Relaxed crystal structures

Ca2Au2Ge (C2/c), relaxed in r2SCAN:
{"group": "C2/c", "cell": {"a": 10.038, "b": 5.782, "c": 8.058, "beta": 106.92}, "sites": [["Ca", "8f", 0.346, 0.1309, 0.3492], ["Au", "8f", 0.1294, 0.1214, -0.0161], ["Ge", "4e", 0, 0.1959, 0.25]]}

CaAu2Al2 (P4/nmm), relaxed in r2SCAN:
{"group": "P4/nmm", "origin": 2, "cell": {"a": 4.367, "c": 10.548}, "sites": [["Ca", "2c", 0.25, 0.25, 0.2492], ["Au", "2a", 0.75, 0.25, 0], ["Al", "2c", 0.25, 0.25, 0.8712], ["Al", "2b", 0.75, 0.25, 0.5], ["Au", "2c", 0.25, 0.25, 0.6335]]}

CaAu2Ga2 (P4/nmm), relaxed in r2SCAN:
{"group": "P4/nmm", "origin": 2, "cell": {"a": 4.361, "c": 10.655}, "sites": [["Ca", "2c", 0.25, 0.25, 0.2499], ["Au", "2a", 0.75, 0.25, 0], ["Ga", "2c", 0.25, 0.25, 0.8694], ["Ga", "2b", 0.75, 0.25, 0.5], ["Au", "2c", 0.25, 0.25, 0.6341]]}

CaAu2Ga2 (I4/mmm), relaxed in r2SCAN:
{"group": "I4/mmm", "cell": {"a": 4.481, "c": 10.161}, "sites": [["Ca", "2a", 0, 0, 0], ["Au", "4d", 0, 0.5, 0.25], ["Ga", "4e", 0, 0, 0.3775]]}

CaAu2ZnSi (P4/nmm), relaxed in r2SCAN:
{"group": "P4/nmm", "origin": 2, "cell": {"a": 4.268, "c": 10.656}, "sites": [["Ca", "2c", 0.25, 0.25, 0.2434], ["Au", "2a", 0.75, 0.25, 0], ["Si", "2c", 0.25, 0.25, 0.8699], ["Zn", "2b", 0.75, 0.25, 0.5], ["Au", "2c", 0.25, 0.25, 0.6435]]}

CaCuAuGa2 (P4/nmm), relaxed in r2SCAN:
{"group": "P4/nmm", "origin": 2, "cell": {"a": 4.265, "c": 10.4}, "sites": [["Ca", "2c", 0.25, 0.25, 0.2394], ["Cu", "2a", 0.75, 0.25, 0], ["Ga", "2c", 0.25, 0.25, 0.8902], ["Ga", "2b", 0.75, 0.25, 0.5], ["Au", "2c", 0.25, 0.25, 0.6451]]}

CaAu2GaAl (P4/nmm), relaxed in r2SCAN:
{"group": "P4/nmm", "origin": 2, "cell": {"a": 4.325, "c": 10.762}, "sites": [["Ca", "2c", 0.25, 0.25, 0.2463], ["Au", "2a", 0.75, 0.25, 0], ["Ga", "2c", 0.25, 0.25, 0.866], ["Al", "2b", 0.75, 0.25, 0.5], ["Au", "2c", 0.25, 0.25, 0.6313]]}

CaAgAuAl2 (P4/nmm), relaxed in r2SCAN:
{"group": "P4/nmm", "origin": 2, "cell": {"a": 4.315, "c": 10.886}, "sites": [["Ca", "2c", 0.25, 0.25, 0.2546], ["Ag", "2a", 0.75, 0.25, 0], ["Al", "2c", 0.25, 0.25, 0.8631], ["Al", "2b", 0.75, 0.25, 0.5], ["Au", "2c", 0.25, 0.25, 0.6323]]}

CaAu2InAl (P4/nmm), relaxed in r2SCAN:
{"group": "P4/nmm", "origin": 2, "cell": {"a": 4.393, "c": 11.396}, "sites": [["Ca", "2c", 0.25, 0.25, 0.2637], ["Au", "2a", 0.75, 0.25, 0], ["In", "2c", 0.25, 0.25, 0.8556], ["Al", "2b", 0.75, 0.25, 0.5], ["Au", "2c", 0.25, 0.25, 0.6186]]}

Ca3Au4Ga4 (Immm), relaxed in r2SCAN:
{"group": "Immm", "cell": {"a": 14.317, "b": 7.34, "c": 4.32}, "sites": [["Ca", "2d", 0.5, 0, 0.5], ["Ca", "4e", 0.129, 0, 0], ["Au", "8n", 0.3345, 0.1946, 0], ["Ga", "4f", 0.2244, 0.5, 0], ["Ga", "4h", 0, 0.1694, 0.5]]}
